Relaxed crystal structures

NiF2 (Pa-3), relaxed in r2SCAN+U:
{"group": "Pa-3", "cell": {"a": 4.956}, "sites": [["Ni", "4a", 0, 0, 0], ["F", "8c", 0.3442, 0.3442, 0.3442]]}

NiMnF4 (P21/c), relaxed in r2SCAN+U:
{"group": "P2_1/c", "cell": {"a": 5.109, "b": 5.086, "c": 5.104, "beta": 87.55}, "sites": [["Ni", "2a", 0, 0, 0], ["Mn", "2d", 0.5, 0, 0.5], ["F", "4e", 0.3349, 0.3464, 0.3586], ["F", "4e", 0.1525, 0.6673, 0.8218]]}

CdNi3F8 (R-3), relaxed in r2SCAN+U:
{"group": "R-3", "cell": {"a": 7.351, "c": 8.466}, "sites": [["Cd", "3a", 0, 0, 0], ["Ni", "9e", 0.5, 0, 0], ["F", "6c", 0, 0, 0.3245], ["F", "18f", 0.291, 0.0375, 0.8814]]}

LaNiF6 (P-1), relaxed in r2SCAN+U:
{"group": "P-1", "cell": {"a": 4.359, "b": 4.651, "c": 4.771, "alpha": 96.99, "beta": 100.54, "gamma": 97.68}, "sites": [["La", "1a", 0, 0, 0], ["Ni", "1h", 0.5, 0.5, 0.5], ["F", "2i", 0.1599, 0.5663, 0.2519], ["F", "2i", 0.2555, 0.1708, 0.5466], ["F", "2i", 0.4328, 0.7552, 0.8427]]}

BiNiF6 (P-1), relaxed in r2SCAN:
{"group": "P-1", "cell": {"a": 5.294, "b": 5.246, "c": 5.632, "alpha": 62.99, "beta": 117.32, "gamma": 119.52}, "sites": [["Bi", "1a", 0, 0, 0], ["Ni", "1h", 0.5, 0.5, 0.5], ["F", "2i", 0.1419, 0.5989, 0.2673], ["F", "2i", 0.2758, 0.1426, 0.7311], ["F", "2i", 0.5944, 0.723, 0.7284]]}

AcNiF6 (P-1), relaxed in r2SCAN+U:
{"group": "P-1", "cell": {"a": 4.477, "b": 4.747, "c": 4.822, "alpha": 96.77, "beta": 99.75, "gamma": 98.47}, "sites": [["Ac", "1a", 0, 0, 0], ["Ni", "1h", 0.5, 0.5, 0.5], ["F", "2i", 0.1707, 0.5635, 0.2562], ["F", "2i", 0.2574, 0.1793, 0.5573], ["F", "2i", 0.4296, 0.753, 0.8333]]}

PrNiF6 (P-1), relaxed in r2SCAN+U:
{"group": "P-1", "cell": {"a": 4.329, "b": 4.604, "c": 4.74, "alpha": 96.96, "beta": 100.82, "gamma": 97.43}, "sites": [["Pr", "1a", 0, 0, 0], ["Ni", "1h", 0.5, 0.5, 0.5], ["F", "2i", 0.156, 0.5677, 0.2502], ["F", "2i", 0.2541, 0.1671, 0.5426], ["F", "2i", 0.4343, 0.755, 0.8458]]}
